Relaxed point defects in CdMg2O3 (Immm)

Each is one defect in a periodic cell, named by the atoms that it adds and removes. Nearby atoms may have rearranged, and its site needn't be the most stable one. Unless it was free, the lattice is the bulk crystal's, which may come from another functional.

Cd in place of one O atom (Cd17Mg32O47, charge +4), loosely relaxed in r2SCAN:
96
Lattice="6.165 0 -8.8815 6.165 0 8.8815 6.165 -9.3796 0" pbc="T T T"
O 10.903 -7.497 -8.522
O 12.333 -9.291 -6.661
Mg 10.28 -8.064 -6.661
O 9.202 -6.392 -6.661
Cd 10.713 -4.594 -6.662
O 9.259 -2.958 -6.661
Mg 7.714 -1.63 -6.662
O 10.901 -7.5 -4.797
O 13.761 -7.497 -4.801
Mg 9.253 -6.238 -4.498
O 7.724 -4.683 -4.451
O 4.622 -1.711 -4.452
O 7.709 -1.71 -4.452
Cd 12.331 -9.345 -4.436
O 10.836 -4.709 -4.443
Mg 6.166 -3.086 -4.438
Mg 9.24 -3.091 -4.428
Cd 9.262 -0.056 -4.416
Mg 12.331 -6.179 -4.074
Mg 7.724 -7.82 -2.424
O 6.166 -6.468 -2.309
Cd 7.742 -4.661 -2.255
O 9.249 -9.325 -2.221
O 12.332 -9.339 -2.223
O 15.414 -9.325 -2.221
O 9.249 -6.463 -2.222
Cd 10.755 -4.66 -2.186
O 6.166 -2.966 -2.246
O 12.33 -2.966 -2.195
O 9.248 -2.929 -2.221
Mg 4.642 -1.591 -2.224
Mg 7.689 -1.59 -2.224
Mg 10.807 -1.59 -2.218
O 12.332 -6.468 -2.132
Mg 10.775 -7.82 -2.018
Mg 13.889 -7.82 -2.016
Mg 6.167 -6.18 -0.367
Cd 6.165 -9.346 -0.007
Mg 12.331 -6.247 0.035
O 4.67 -4.709 0.001
O 7.661 -4.71 0.001
O 10.772 -4.683 0.009
O 13.89 -4.684 0.01
Mg 3.076 -3.092 -0.013
Mg 6.165 -3.11 -0.037
Mg 9.256 -3.091 -0.014
Mg 12.33 -3.086 -0.004
O 4.632 -1.764 -0.025
O 7.699 -1.764 -0.025
O 1.544 -1.712 0.01
O 10.787 -1.71 0.01
Cd 3.097 -0.058 -0.026
Cd 9.234 -0.059 -0.025
Cd 6.165 -0.045 0.014
O 10.757 -7.658 0.053
O 13.907 -7.659 0.054
Mg 9.245 -6.237 0.056
Mg 15.418 -6.237 0.058
O 7.599 -7.501 0.352
Mg 8.218 -8.064 2.217
Mg 10.896 -7.816 2.219
Mg 13.768 -7.815 2.22
Cd 6.167 -6.855 2.222
O 9.294 -6.391 2.219
O 12.331 -6.422 2.219
Cd 10.829 -4.664 2.22
Cd 13.834 -4.664 2.22
Cd 7.782 -4.594 2.219
O 6.165 -2.984 2.22
O 9.238 -2.957 2.22
O 12.331 -2.919 2.22
Mg 4.651 -1.595 2.22
Mg 7.679 -1.595 2.22
Mg 10.782 -1.63 2.22
O 3.242 -0.121 2.22
O 9.091 -0.123 2.22
O 6.167 -0.015 2.219
O 10.757 -7.658 4.385
O 13.905 -7.659 4.387
Mg 9.245 -6.236 4.381
Mg 12.332 -6.247 4.404
O 7.661 -4.709 4.438
O 10.773 -4.683 4.43
Cd 6.166 -0.044 4.425
Mg 6.166 -3.109 4.477
Mg 9.255 -3.091 4.454
O 4.632 -1.763 4.465
O 7.699 -1.763 4.465
Cd 9.234 -0.058 4.466
Mg 10.774 -7.82 6.455
Cd 10.756 -4.661 6.626
O 12.33 -9.34 6.661
O 9.249 -6.463 6.661
Cd 7.742 -4.66 6.696
O 9.248 -2.93 6.66
Mg 7.689 -1.591 6.664

Cd in place of one O atom (Cd17Mg32O47, charge -2), loosely relaxed in r2SCAN:
96
Lattice="6.165 0 -8.8815 6.165 0 8.8815 6.165 -9.3796 0" pbc="T T T"
Mg 7.705 -1.605 -6.655
O 6.18 -0.052 -6.669
Mg 10.724 -7.84 -6.615
O 9.246 -6.432 -6.635
O 9.246 -2.95 -6.635
Mg 9.276 -6.295 -4.474
O 7.705 -4.692 -4.524
Mg 6.136 -3.09 -4.473
Mg 9.276 -3.087 -4.474
O 7.705 -1.747 -4.473
O 10.787 -7.696 -4.442
O 13.869 -7.637 -4.41
Mg 12.299 -6.296 -4.412
O 10.788 -4.693 -4.444
O 4.623 -1.689 -4.443
Cd 6.192 -0.002 -4.443
Cd 9.221 -0.001 -4.442
Cd 7.711 -4.692 -2.44
Mg 7.704 -7.786 -2.258
Mg 10.852 -7.841 -2.273
O 6.086 -6.596 -2.308
O 9.328 -6.599 -2.305
O 12.331 -2.951 -2.251
O 6.086 -2.787 -2.305
O 9.327 -2.786 -2.314
Mg 7.707 -1.599 -2.256
Mg 4.561 -1.545 -2.27
Mg 10.851 -1.545 -2.269
O 12.346 -9.334 -2.216
O 15.395 -9.333 -2.216
Mg 13.87 -7.778 -2.229
O 12.329 -6.432 -2.249
Cd 4.763 -4.693 -2.178
Cd 10.655 -4.689 -2.182
Cd 13.871 -4.692 -2.192
O 3.065 -0.05 -2.216
Cd 6.197 -9.375 -0.002
Cd 9.212 -9.375 -0.002
O 10.873 -7.701 0.001
O 16.865 -7.703 -0.003
O 7.706 -7.587 -0.002
O 13.87 -7.617 -0.002
Mg 5.959 -6.436 0.007
Mg 9.45 -6.432 -0.024
Mg 12.376 -6.251 -0.001
Mg 15.363 -6.252 -0.001
O 4.346 -4.691 -0.001
Cd 7.701 -4.69 0.004
O 11.06 -4.691 -0.004
O 13.869 -4.691 -0.002
Mg 3.033 -3.131 -0.002
Mg 12.376 -3.132 -0.001
Mg 9.454 -2.952 0.002
Mg 5.957 -2.948 -0.002
O 1.54 -1.767 -0.002
O 7.706 -1.799 -0.003
O 4.536 -1.68 -0.001
O 10.874 -1.681 -0.005
Cd 6.197 -0.008 -0.002
Cd 9.212 -0.009 -0.002
O 12.346 -9.332 2.211
O 15.394 -9.333 2.212
Mg 13.869 -7.778 2.226
O 12.33 -6.431 2.246
Cd 4.763 -4.69 2.175
Cd 10.651 -4.694 2.175
Cd 13.872 -4.691 2.19
O 12.33 -2.952 2.245
O 3.063 -0.049 2.212
Mg 7.707 -7.786 2.252
Mg 10.849 -7.836 2.263
O 6.083 -6.6 2.304
O 9.324 -6.595 2.311
O 6.084 -2.785 2.306
O 9.327 -2.787 2.299
Mg 7.706 -1.6 2.252
Mg 4.56 -1.543 2.266
Mg 10.851 -1.546 2.266
Cd 7.707 -4.696 2.438
O 10.788 -7.695 4.44
O 13.871 -7.636 4.409
Mg 12.3 -6.295 4.409
O 10.788 -4.691 4.44
O 4.624 -1.687 4.438
Cd 6.191 -0.001 4.438
Cd 9.22 -0.004 4.438
Mg 9.276 -6.296 4.471
O 7.705 -4.691 4.522
Mg 6.136 -3.087 4.468
Mg 9.276 -3.09 4.47
O 7.706 -1.747 4.468
Mg 10.726 -7.837 6.613
O 9.246 -6.432 6.633
O 9.246 -2.951 6.632
Mg 7.706 -1.605 6.652
O 6.183 -0.05 6.665

Cd in place of one O atom (Cd17Mg32O47, charge +3, atomic moments summing to 0.8 μB), loosely relaxed in r2SCAN:
96
Lattice="6.165 0 -8.8815 6.165 0 8.8815 6.165 -9.3796 0" pbc="T T T"
O 9.271 -2.961 -6.667
Mg 7.754 -1.643 -6.663
O 12.331 -9.102 -6.637
O 9.246 -6.429 -6.64
Mg 10.378 -8.054 -6.484
O 10.797 -7.608 -4.505
O 13.863 -7.609 -4.503
Mg 9.243 -6.243 -4.451
O 7.722 -4.672 -4.469
Mg 6.165 -3.083 -4.454
O 4.616 -1.719 -4.471
O 7.713 -1.719 -4.471
Cd 12.33 -9.377 -4.421
O 10.813 -4.707 -4.423
Mg 9.252 -3.091 -4.432
Cd 9.287 -0.062 -4.389
Mg 12.33 -6.232 -4.173
Mg 7.716 -7.811 -2.39
O 6.165 -6.44 -2.39
Cd 7.758 -4.619 -2.281
O 12.33 -9.358 -2.216
O 9.225 -9.333 -2.201
O 15.436 -9.333 -2.201
O 9.219 -6.43 -2.208
O 12.33 -6.436 -2.162
Cd 10.773 -4.662 -2.189
O 6.165 -2.944 -2.25
O 9.256 -2.906 -2.219
O 12.33 -2.941 -2.18
Mg 4.635 -1.565 -2.202
Mg 7.695 -1.565 -2.202
Mg 10.808 -1.573 -2.205
Mg 10.768 -7.795 -2.149
Mg 13.893 -7.795 -2.149
Mg 6.166 -6.108 -0.512
Cd 6.166 -9.357 0.001
Cd 9.248 -9.372 -0.007
Cd 15.412 -9.372 -0.007
O 10.763 -7.631 0.023
O 13.898 -7.631 0.023
Mg 12.331 -6.257 0.004
Mg 9.234 -6.245 0.023
Mg 15.427 -6.245 0.024
O 4.666 -4.686 -0.032
O 7.665 -4.686 -0.033
O 10.768 -4.667 0.011
O 13.893 -4.667 0.012
Mg 3.082 -3.077 -0.018
Mg 6.165 -3.083 -0.021
Mg 9.249 -3.077 -0.018
Mg 12.33 -3.079 0.007
O 1.542 -1.7 0.034
O 4.625 -1.734 -0.018
O 7.706 -1.735 -0.018
O 10.788 -1.699 0.034
Cd 6.165 0 -0.002
O 7.613 -7.517 0.201
O 17.049 -7.517 0.201
Cd 6.165 -6.737 1.836
O 12.331 -9.368 2.209
Mg 10.868 -7.798 2.212
Mg 13.793 -7.798 2.212
O 9.249 -6.429 2.242
O 12.331 -6.411 2.21
Cd 10.809 -4.677 2.211
Cd 13.852 -4.677 2.212
Cd 4.573 -4.592 2.23
Cd 7.758 -4.591 2.23
O 9.225 -2.961 2.214
O 6.165 -2.94 2.21
O 12.33 -2.892 2.218
Mg 4.649 -1.573 2.207
Mg 7.681 -1.573 2.207
Mg 10.741 -1.644 2.219
O 3.192 -0.101 2.231
O 9.139 -0.102 2.231
Mg 8.117 -8.053 2.398
O 10.771 -7.652 4.388
O 13.889 -7.652 4.388
Mg 12.33 -6.256 4.397
Mg 9.253 -6.243 4.431
O 10.773 -4.672 4.412
Mg 9.242 -3.091 4.449
Cd 6.165 -0.027 4.421
O 7.682 -4.707 4.459
Mg 6.165 -3.112 4.473
O 4.64 -1.762 4.457
O 7.691 -1.762 4.457
Cd 9.208 -0.062 4.493
Mg 10.78 -7.811 6.492
Cd 10.738 -4.62 6.601
O 12.33 -9.338 6.659
O 9.277 -6.43 6.674
Cd 7.722 -4.662 6.693
O 9.239 -2.907 6.662
Mg 7.688 -1.573 6.677

Cd in place of one O atom (Cd17Mg32O47, charge -1, atomic moments summing to 0.5 μB), loosely relaxed in r2SCAN:
96
Lattice="6.165 0 -8.8815 6.165 0 8.8815 6.165 -9.3796 0" pbc="T T T"
Mg 7.707 -1.604 -6.66
O 6.182 -0.041 -6.666
Mg 10.728 -7.839 -6.621
O 9.246 -6.427 -6.643
O 9.247 -2.956 -6.643
Mg 9.274 -6.294 -4.472
O 7.708 -4.692 -4.524
Mg 6.137 -3.086 -4.472
Mg 9.274 -3.088 -4.472
O 7.706 -1.751 -4.458
O 10.787 -7.687 -4.442
O 13.869 -7.632 -4.426
Mg 12.302 -6.295 -4.414
O 10.788 -4.692 -4.444
O 4.624 -1.692 -4.443
Cd 6.191 -0.001 -4.442
Cd 9.221 -0.003 -4.444
Cd 7.699 -4.691 -2.446
Mg 7.706 -7.779 -2.252
Mg 10.847 -7.839 -2.266
O 6.076 -6.581 -2.278
O 9.332 -6.572 -2.271
O 6.077 -2.803 -2.277
O 9.331 -2.812 -2.277
Mg 7.707 -1.605 -2.251
Mg 4.562 -1.54 -2.267
Mg 10.847 -1.546 -2.264
O 12.345 -9.338 -2.218
O 15.393 -9.343 -2.22
Mg 13.869 -7.779 -2.225
O 12.329 -6.427 -2.241
Cd 4.733 -4.692 -2.198
Cd 10.682 -4.691 -2.198
Cd 13.872 -4.692 -2.194
O 12.33 -2.956 -2.242
O 3.064 -0.04 -2.22
O 10.875 -7.71 0
O 16.863 -7.711 -0.003
O 7.705 -7.583 -0.002
O 13.87 -7.618 -0.002
Mg 5.959 -6.453 -0.008
Mg 9.451 -6.45 -0.004
Mg 12.369 -6.256 -0.001
Mg 15.371 -6.255 -0.001
O 4.423 -4.691 -0.003
Cd 7.702 -4.692 -0.004
O 10.985 -4.691 -0.002
O 13.869 -4.692 -0.001
Mg 3.041 -3.129 -0.001
Mg 12.369 -3.129 -0.002
Mg 5.959 -2.932 -0.011
Mg 9.452 -2.935 0.008
O 1.54 -1.767 -0.002
O 7.706 -1.802 -0.003
O 4.535 -1.673 -0.002
O 10.875 -1.674 -0.004
Cd 0.035 0 -0.002
Cd 3.044 0 -0.002
Cd 6.201 -0.004 -0.002
Cd 9.209 -0.006 -0.002
O 12.348 -9.342 2.216
O 15.395 -9.338 2.215
Mg 7.705 -7.778 2.246
Mg 13.871 -7.779 2.222
O 12.33 -6.428 2.24
Cd 4.734 -4.691 2.192
Cd 10.68 -4.693 2.194
Cd 13.871 -4.691 2.192
O 12.33 -2.955 2.238
Mg 7.704 -1.606 2.247
O 3.064 -0.045 2.215
Mg 10.849 -7.843 2.261
O 6.079 -6.573 2.269
O 9.334 -6.58 2.277
O 6.079 -2.811 2.271
O 9.335 -2.803 2.272
Mg 4.564 -1.544 2.26
Mg 10.85 -1.54 2.263
Cd 7.717 -4.693 2.447
O 10.788 -7.692 4.439
O 13.871 -7.632 4.424
Mg 12.301 -6.298 4.411
O 10.788 -4.691 4.439
O 4.623 -1.696 4.438
Cd 6.191 -0.002 4.44
Cd 9.221 -0.001 4.437
Mg 9.275 -6.299 4.468
O 7.702 -4.691 4.523
Mg 6.138 -3.088 4.467
Mg 9.275 -3.085 4.469
O 7.706 -1.751 4.454
Mg 10.726 -7.844 6.615
O 9.246 -6.429 6.639
O 9.246 -2.954 6.639
Mg 7.704 -1.604 6.656
O 6.182 -0.045 6.663

One O vacancy (Cd32Mg64O95, charge +2), relaxed in r2SCAN:
191
Lattice="-3.0825 0 -13.3222 9.2475 9.3796 4.4407 9.2475 -9.3796 4.4407" pbc="T T T"
O 0.027 -0.024 -11.106
O 4.684 -4.724 -8.854
Mg 3.067 -3.088 -8.884
O 4.625 -1.754 -8.873
O 1.538 -1.737 -8.879
Cd 0.002 0.001 -8.871
Cd 3.087 0.004 -8.888
O 1.524 1.745 -8.906
O 4.625 1.748 -8.888
Mg 3.081 3.107 -8.884
O 4.619 4.699 -8.883
O 4.676 -7.586 -8.75
Mg 7.854 -7.943 -6.665
O 9.203 -6.416 -6.666
Cd 4.589 -4.648 -6.659
Cd 7.741 -4.648 -6.665
O 6.165 -2.98 -6.662
O 3.084 -2.948 -6.661
O 9.246 -2.948 -6.663
Mg 1.54 -1.579 -6.666
Mg 4.621 -1.571 -6.667
Mg 7.71 -1.571 -6.657
Mg 10.79 -1.579 -6.657
O -0.026 0.019 -6.666
O 3.073 -0.001 -6.67
O 6.166 -0.019 -6.662
O 9.258 -0.001 -6.653
Mg 1.537 1.586 -6.67
Mg 4.622 1.584 -6.669
Mg 7.709 1.584 -6.655
Mg 10.793 1.586 -6.653
O 3.076 2.943 -6.676
O 6.166 2.941 -6.662
Cd 4.629 4.686 -6.665
Cd 7.7 4.686 -6.659
Cd 10.785 4.685 -6.651
O 9.257 6.425 -6.658
O 6.165 6.457 -6.662
Mg 7.728 7.765 -6.66
O 9.254 2.943 -6.648
O 7.654 -7.586 -4.577
Mg 9.237 -6.27 -4.455
O 4.68 -4.723 -4.464
O 7.647 -4.724 -4.469
O 10.757 -4.687 -4.451
O 4.622 -1.753 -4.451
O 7.706 -1.754 -4.451
Cd 3.095 0 -4.455
Cd 12.328 0.001 -4.452
O 1.536 1.748 -4.46
Mg 3.082 3.113 -4.463
O 7.706 7.65 -4.457
Mg 3.066 -3.09 -4.438
Mg 6.165 -3.103 -4.435
Mg 9.263 -3.089 -4.44
Mg 12.332 -3.104 -4.443
O 1.538 -1.737 -4.446
O 10.793 -1.738 -4.445
O 13.872 -1.73 -4.426
Cd 0.008 -0.013 -4.446
Cd 6.166 0.004 -4.441
Cd 9.242 0.004 -4.436
O 7.706 1.749 -4.436
O 10.806 1.745 -4.418
O 4.617 1.751 -4.439
Mg 6.165 3.109 -4.442
Mg 9.251 3.108 -4.44
Mg 12.341 3.11 -4.427
O 4.617 4.697 -4.444
O 7.712 4.7 -4.44
O 10.822 4.693 -4.432
Mg 6.164 6.279 -4.441
Mg 9.247 6.276 -4.44
Mg 6.163 -6.252 -4.197
O 9.221 -6.439 -2.251
Mg 1.549 1.567 -2.301
O 6.163 -6.442 -2.186
Cd 4.597 -4.667 -2.206
Cd 7.726 -4.667 -2.215
Cd 10.791 -4.695 -2.232
O 6.163 -2.959 -2.234
O 12.32 -2.955 -2.225
O 3.082 -2.939 -2.232
O 9.243 -2.945 -2.237
Mg 1.54 -1.579 -2.222
Mg 4.627 -1.579 -2.224
Mg 7.702 -1.577 -2.221
Mg 10.781 -1.585 -2.221
Mg 13.85 -1.615 -2.223
O 0.002 0.026 -2.22
O 3.059 0.014 -2.228
O 6.15 -0.007 -2.223
O 9.238 -0.001 -2.219
O 12.303 -0.024 -2.218
O 15.412 0.139 -2.221
Mg 13.724 1.436 -2.219
Mg 4.618 1.588 -2.225
Mg 7.699 1.585 -2.219
Mg 10.759 1.582 -2.219
O 3.058 2.942 -2.199
O 6.157 2.945 -2.213
O 9.248 2.95 -2.218
O 12.376 2.964 -2.218
Cd 4.63 4.689 -2.223
Cd 7.699 4.693 -2.221
Cd 10.762 4.696 -2.218
O 6.161 6.446 -2.226
O 9.243 6.446 -2.224
Mg 7.703 7.798 -2.221
Mg 7.71 -7.815 -2.148
O 13.92 1.791 -0.13
O 7.706 -7.636 0
Mg 6.163 -6.261 0.009
Mg 9.248 -6.261 -0.009
O 4.631 -4.693 0.01
O 7.705 -4.696 -0.001
O 10.78 -4.693 -0.012
Mg 3.084 -3.107 0.011
Mg 6.163 -3.106 0.001
Mg 9.248 -3.106 -0.002
Mg 12.328 -3.107 -0.013
O 7.706 -1.754 -0.001
O 1.547 -1.733 0.014
O 4.626 -1.748 -0.005
O 10.786 -1.748 0.003
O 13.866 -1.732 -0.015
Cd 0.003 0.005 0
Cd 3.091 -0.003 -0.02
Cd 6.17 0 -0.003
Cd 9.244 0 0.001
Cd 12.322 -0.003 0.019
Cd 15.41 0.004 -0.002
O 4.608 1.744 0.017
O 7.706 1.746 -0.001
O 10.805 1.744 -0.02
Mg 3.074 3.109 0.005
Mg 6.164 3.107 -0.003
Mg 9.248 3.106 0.002
Mg 12.339 3.109 -0.007
O 4.596 4.695 -0.001
O 7.706 4.698 -0.001
O 10.817 4.695 -0.001
Mg 6.168 6.277 0.001
Mg 9.243 6.277 -0.001
O 7.706 7.642 -0.001
Mg 7.701 -7.814 2.15
O 6.19 -6.438 2.249
O 9.249 -6.441 2.185
Cd 7.686 -4.666 2.213
Cd 10.817 -4.667 2.204
O 9.249 -2.959 2.231
O 6.169 -2.945 2.235
O 12.33 -2.939 2.23
Mg 4.631 -1.584 2.219
Mg 7.71 -1.577 2.219
Mg 10.784 -1.579 2.223
Mg 13.872 -1.58 2.221
O 6.173 -0.001 2.217
O 9.262 -0.006 2.22
O 12.352 0.014 2.227
O 15.41 0.025 2.219
Mg 4.654 1.582 2.217
Mg 7.713 1.584 2.217
Mg 10.793 1.588 2.224
O 6.165 2.949 2.217
O 9.255 2.945 2.211
O 12.354 2.942 2.197
Cd 4.65 4.695 2.216
Cd 7.714 4.693 2.219
Cd 10.784 4.688 2.22
O 6.169 6.445 2.222
O 9.251 6.446 2.224
Mg 7.709 7.798 2.22
Mg 13.863 1.566 2.3
Mg 9.25 -6.25 4.196
Mg 9.249 -3.103 4.432
Mg 12.347 -3.09 4.436
O 10.79 -1.752 4.448
O 13.874 -1.737 4.444
Cd 9.246 0.005 4.439
Cd 15.405 -0.013 4.445
O 10.795 1.751 4.437
Mg 9.248 3.11 4.44
O 10.795 4.697 4.442
Mg 9.249 6.278 4.439
O 10.734 -4.722 4.462
Cd 12.318 0 4.453
O 13.875 1.748 4.458
Mg 12.33 3.114 4.461
O 10.74 -7.587 4.569
O 15.437 0.019 6.665

One Cd vacancy (Cd31Mg64O96, charge -2), relaxed in r2SCAN:
191
Lattice="-3.0825 0 -13.3222 9.2475 9.3796 4.4407 9.2475 -9.3796 4.4407" pbc="T T T"
O 0.024 0 -11.109
O 4.58 -7.565 -8.882
O 4.614 -4.647 -8.882
Mg 3.084 -3.1 -8.883
O 1.541 -1.741 -8.878
O 4.626 -1.736 -8.882
Cd -0.028 0 -8.889
Cd 3.07 0 -8.88
O 1.541 1.741 -8.878
O 4.626 1.736 -8.882
Mg 3.084 3.1 -8.883
O 4.614 4.647 -8.882
O 4.579 7.564 -8.882
Mg 7.652 -7.842 -6.774
Mg 7.651 7.842 -6.774
O 6.165 -6.431 -6.659
Cd 4.623 -4.7 -6.667
Cd 7.705 -4.7 -6.667
O 3.085 -2.944 -6.666
O 6.167 -2.94 -6.657
O 9.252 -2.939 -6.659
Mg 1.535 -1.583 -6.653
Mg 4.622 -1.581 -6.655
Mg 7.711 -1.579 -6.657
O 0.006 0 -6.654
O 3.091 0 -6.657
O 6.165 0 -6.658
O 9.237 0 -6.662
Mg 1.535 1.583 -6.653
Mg 4.622 1.581 -6.655
Mg 7.711 1.579 -6.657
O 3.085 2.944 -6.665
O 6.167 2.94 -6.657
O 9.252 2.939 -6.659
Cd 4.623 4.7 -6.667
Cd 7.705 4.7 -6.668
O 6.165 6.431 -6.659
O 9.243 -6.434 -6.646
Mg 10.808 -1.576 -6.643
Mg 10.808 1.576 -6.643
O 9.243 6.435 -6.646
Mg 6.165 -6.288 -4.457
Mg 9.241 -6.282 -4.457
O 1.543 -1.752 -4.47
O 1.543 1.752 -4.47
Mg 6.165 6.288 -4.457
Mg 9.241 6.282 -4.458
O 7.708 -7.627 -4.409
O 4.626 -4.683 -4.445
O 7.705 -4.68 -4.444
O 10.785 -4.691 -4.441
Mg 3.076 -3.097 -4.424
Mg 6.163 -3.105 -4.442
Mg 9.248 -3.103 -4.442
Mg 12.32 -3.116 -4.441
O 4.624 -1.739 -4.444
O 7.708 -1.74 -4.441
O 10.792 -1.742 -4.442
Cd -0.001 0 -4.408
Cd 3.058 0 -4.423
Cd 6.164 0 -4.436
Cd 9.289 0 -4.441
Cd 12.503 0 -4.443
O 4.624 1.74 -4.444
O 7.708 1.74 -4.441
O 10.792 1.742 -4.442
Mg 3.076 3.097 -4.424
Mg 6.163 3.105 -4.442
Mg 9.248 3.103 -4.442
Mg 12.321 3.116 -4.441
O 4.626 4.683 -4.445
O 7.705 4.68 -4.444
O 10.785 4.691 -4.441
O 7.708 7.627 -4.409
Mg 13.926 -1.538 -2.335
Mg 13.926 1.538 -2.335
Mg 7.706 -7.793 -2.22
O 6.162 -6.423 -2.215
O 9.251 -6.423 -2.225
Cd 4.621 -4.691 -2.224
Cd 7.706 -4.693 -2.22
Cd 10.791 -4.691 -2.217
O 3.078 -2.943 -2.234
O 6.163 -2.94 -2.22
O 9.249 -2.94 -2.221
O 12.334 -2.943 -2.206
Mg 4.606 -1.576 -2.201
Mg 7.706 -1.577 -2.22
Mg 10.807 -1.576 -2.24
O 0 0 -2.211
O 3.106 0 -2.209
O 6.174 0 -2.219
O 9.238 0 -2.221
O 12.306 0 -2.232
O 15.413 0 -2.23
Mg 4.606 1.577 -2.201
Mg 7.706 1.577 -2.22
Mg 10.807 1.576 -2.24
O 3.079 2.943 -2.234
O 6.164 2.94 -2.22
O 9.249 2.94 -2.221
O 12.334 2.943 -2.206
Cd 4.621 4.691 -2.224
Cd 7.706 4.693 -2.22
Cd 10.791 4.691 -2.217
O 6.162 6.423 -2.216
O 9.251 6.423 -2.226
Mg 7.706 7.793 -2.22
Mg 1.486 -1.537 -2.107
Mg 1.487 1.538 -2.107
O 7.704 -7.627 -0.031
Mg 6.172 -6.282 0.017
Mg 9.247 -6.288 0.016
O 4.627 -4.691 0
O 7.708 -4.68 0.003
O 10.786 -4.683 0.004
Mg 3.091 -3.116 0
Mg 6.164 -3.103 0.001
Mg 9.249 -3.105 0.001
Mg 12.336 -3.097 -0.017
O 13.869 -1.752 0.029
O 4.62 -1.742 0.001
O 7.704 -1.74 0
O 10.788 -1.74 0.003
Cd 2.909 0 0.002
Cd 6.124 0 0
Cd 9.248 0 -0.005
Cd 12.355 0 -0.018
Cd 15.413 0 -0.033
O 4.621 1.742 0.001
O 7.704 1.74 0
O 10.788 1.74 0.003
O 13.869 1.752 0.029
Mg 3.092 3.116 0
Mg 6.164 3.103 0.001
Mg 9.249 3.105 0.001
Mg 12.337 3.097 -0.017
O 4.627 4.691 0
O 7.708 4.68 0.003
O 10.786 4.683 0.004
Mg 6.172 6.282 0.017
Mg 9.247 6.288 0.016
O 7.704 7.627 -0.032
O 6.17 -6.435 2.205
O 9.248 -6.431 2.219
Cd 4.624 -4.69 2.22
Cd 7.707 -4.7 2.227
Cd 10.79 -4.7 2.227
O 6.161 -2.939 2.218
O 9.245 -2.94 2.216
O 12.327 -2.944 2.225
Mg 4.604 -1.576 2.202
Mg 7.702 -1.579 2.216
Mg 10.791 -1.581 2.214
Mg 13.877 -1.583 2.212
O 6.176 0 2.221
O 9.247 0 2.217
O 12.322 0 2.216
O 15.407 0 2.213
Mg 4.604 1.576 2.202
Mg 7.702 1.579 2.216
Mg 10.791 1.581 2.214
Mg 13.877 1.583 2.212
O 6.161 2.939 2.218
O 9.245 2.94 2.216
O 12.327 2.944 2.225
Cd 4.624 4.69 2.22
Cd 7.707 4.7 2.227
Cd 10.79 4.7 2.226
O 6.169 6.434 2.205
O 9.248 6.431 2.218
Mg 7.761 -7.842 2.333
Mg 7.761 7.842 2.333
O 10.833 -7.564 4.442
Mg 9.248 -6.351 4.44
O 10.798 -4.647 4.442
Mg 9.247 -3.112 4.441
Mg 12.328 -3.1 4.442
O 10.787 -1.736 4.441
O 13.871 -1.741 4.437
Cd 9.248 0 4.441
Cd 12.343 0 4.439
Cd 15.44 0 4.448
O 10.787 1.736 4.441
O 13.871 1.741 4.437
Mg 9.247 3.112 4.441
Mg 12.328 3.1 4.442
O 10.798 4.647 4.442
Mg 9.247 6.352 4.441
O 10.832 7.565 4.441
O 15.389 0 6.668
